Relaxed structures: Fm-3m AgBr(100) on Pnma CaSnO3(010)

2 cells of AgBr(100) on 1 of CaSnO3(010), with [010] along [001]; the film is strained by −1.0% and −4.0% in the plane and +2.8% along its normal. The learned potential PET-MAD placed the film on the substrate, for up to three pairs of terminations. DFT then relaxed up to 6 Å on each side of the interface, with the rest of the substrate held and the rest of the film rigid, and the same atoms of each slab alone.

The interface (16 Ag, 16 Br, 10 Ca, 30 O and 10 Sn atoms), relaxed in r2SCAN+rVV10:
82
Lattice="5.5101 0 0 0 5.6828 0 0 0 56" pbc="T T F"
O 3.226 2.615 7.332
O 5.038 5.455 7.334
Ca 2.883 0.353 7.522
Ca 5.385 3.196 7.522
O 1.038 1.751 8.898
O 1.718 4.591 8.899
Sn 0.018 0.011 9.29
Sn 2.738 2.852 9.289
O 3.804 1.102 9.711
O 4.463 3.944 9.711
O 0.571 0.222 11.264
Ca 5.439 2.531 11.278
O 2.184 3.063 11.264
Ca 2.826 5.372 11.278
O 3.842 1.141 12.807
O 4.423 3.982 12.807
Sn 0 0 13.232
Sn 2.755 2.841 13.232
O 1.087 1.7 13.658
O 1.668 4.542 13.658
Ca 2.678 0.306 15.204
O 3.325 2.624 15.204
Ca 0.077 3.147 15.204
O 4.94 5.465 15.204
O 1.087 1.7 16.75
O 1.668 4.542 16.75
Sn 0 0 17.175
Sn 2.755 2.841 17.175
O 3.842 1.141 17.601
O 4.423 3.982 17.601
O 0.57 0.218 19.146
Ca 5.433 2.535 19.146
O 2.185 3.059 19.146
Ca 2.832 5.377 19.146
O 3.848 1.144 20.679
O 4.416 3.985 20.679
Sn 2.753 2.834 21.11
Sn 0 5.676 21.11
O 1.093 1.687 21.555
O 1.66 4.528 21.555
Ca 2.664 0.29 23.12
O 3.323 2.622 23.072
Ca 0.088 3.131 23.119
O 4.94 5.464 23.072
O 1.135 1.635 24.661
O 1.616 4.477 24.661
Sn 5.465 0.009 25.027
Sn 2.796 2.85 25.027
O 3.742 1.043 25.367
O 4.519 3.884 25.368
Ag 2.858 0.042 27.26
Ag 5.399 2.883 27.262
Br 0.175 0.154 27.821
Br 2.571 2.996 27.82
Br 2.778 0.123 30.639
Br 5.459 2.966 30.636
Ag 0.026 0.127 30.766
Ag 2.701 2.966 30.765
Ag 2.727 0.099 33.628
Br 5.482 0.099 33.628
Br 2.727 2.941 33.628
Ag 5.482 2.941 33.628
Br 2.727 0.099 36.58
Ag 5.482 0.099 36.58
Ag 2.727 2.941 36.58
Br 5.482 2.941 36.58
Ag 2.727 0.099 39.531
Br 5.482 0.099 39.531
Br 2.727 2.941 39.531
Ag 5.482 2.941 39.531
Br 2.727 0.099 42.482
Ag 5.482 0.099 42.482
Ag 2.727 2.941 42.482
Br 5.482 2.941 42.482
Br 5.479 0.098 45.351
Br 2.724 2.939 45.351
Ag 2.72 0.093 45.76
Ag 5.475 2.934 45.76
Ag 5.484 0.109 48.149
Ag 2.728 2.95 48.149
Br 2.73 0.112 48.613
Br 5.485 2.953 48.613

The strained slab of Fm-3m AgBr(100) alone (16 Ag and 16 Br atoms), relaxed in r2SCAN+rVV10:
32
Lattice="5.5101 0 0 0 5.6828 0 0 0 34.56" pbc="T T F"
Br 0.478 0.634 6.743
Br 3.238 3.478 6.731
Ag 3.281 0.72 7.353
Ag 0.533 3.557 7.356
Ag 5.408 0.014 9.51
Ag 2.651 2.855 9.489
Br 2.668 0.033 9.993
Br 5.423 2.875 9.995
Ag 2.708 0.07 12.881
Br 5.463 0.07 12.881
Br 2.708 2.911 12.881
Ag 5.463 2.911 12.881
Br 2.708 0.07 15.833
Ag 5.463 0.07 15.833
Ag 2.708 2.911 15.833
Br 5.463 2.911 15.833
Ag 2.708 0.07 18.784
Br 5.463 0.07 18.784
Br 2.708 2.911 18.784
Ag 5.463 2.911 18.784
Br 2.708 0.07 21.735
Ag 5.463 0.07 21.735
Ag 2.708 2.911 21.735
Br 5.463 2.911 21.735
Br 5.46 0.068 24.604
Br 2.704 2.91 24.604
Ag 2.7 0.064 25.013
Ag 5.455 2.905 25.013
Ag 5.464 0.079 27.402
Ag 2.708 2.921 27.402
Br 2.71 0.082 27.866
Br 5.465 2.923 27.866

The interface (16 Ag, 16 Br, 10 Ca, 30 O and 10 Sn atoms), relaxed in r2SCAN+rVV10:
82
Lattice="5.5101 0 0 0 5.6828 0 0 0 56" pbc="T T F"
O 3.768 1.106 7.164
O 4.495 3.949 7.163
Sn 5.419 0.029 7.575
Sn 2.847 2.871 7.574
O 1.173 1.613 7.913
O 1.582 4.454 7.914
Ca 2.654 0.288 9.446
Ca 0.101 3.129 9.446
O 3.332 2.624 9.528
O 4.933 5.465 9.529
O 1.091 1.69 11.032
O 1.663 4.531 11.033
Sn 2.755 2.835 11.487
Sn 0 5.676 11.488
O 3.842 1.141 11.911
O 4.423 3.982 11.911
O 0.57 0.218 13.456
Ca 5.433 2.535 13.456
O 2.185 3.059 13.456
Ca 2.832 5.377 13.456
O 3.842 1.141 15.002
O 4.423 3.982 15.002
Sn 0 0 15.428
Sn 2.755 2.841 15.428
O 1.087 1.7 15.853
O 1.668 4.542 15.853
Ca 2.678 0.306 17.399
O 3.325 2.624 17.399
Ca 0.077 3.147 17.399
O 4.94 5.465 17.399
O 1.087 1.7 18.945
O 1.668 4.542 18.945
Sn 0 0 19.37
Sn 2.755 2.841 19.37
O 3.842 1.141 19.796
O 4.423 3.982 19.796
O 0.575 0.223 21.336
Ca 5.431 2.53 21.328
O 2.179 3.065 21.336
Ca 2.833 5.372 21.327
O 3.82 1.121 22.878
O 4.442 3.963 22.878
Sn 0.012 0.008 23.308
Sn 2.74 2.849 23.308
O 1.061 1.723 23.727
O 1.691 4.564 23.727
Ca 2.829 0.343 25.122
Ca 5.433 3.184 25.122
O 3.256 2.605 25.257
O 5.005 5.447 25.257
Ag 5.457 0.133 27.508
Ag 2.787 2.978 27.5
Br 2.672 0.062 28.013
Br 0.064 2.902 28.014
Br 5.477 0.074 30.82
Br 2.757 2.916 30.822
Ag 2.721 0.077 30.959
Ag 0.002 2.919 30.96
Br 2.734 0.065 33.82
Ag 5.489 0.065 33.82
Ag 2.734 2.907 33.82
Br 5.489 2.907 33.82
Ag 2.734 0.065 36.771
Br 5.489 0.065 36.771
Br 2.734 2.907 36.771
Ag 5.489 2.907 36.771
Br 2.734 0.065 39.722
Ag 5.489 0.065 39.722
Ag 2.734 2.907 39.722
Br 5.489 2.907 39.722
Ag 2.734 0.065 42.674
Br 5.489 0.065 42.674
Br 2.734 2.907 42.674
Ag 5.489 2.907 42.674
Br 2.731 0.064 45.543
Br 5.486 2.905 45.543
Ag 5.482 0.059 45.951
Ag 2.727 2.9 45.951
Ag 2.735 0.075 48.34
Ag 5.49 2.916 48.34
Br 5.491 0.078 48.804
Br 2.736 2.919 48.804
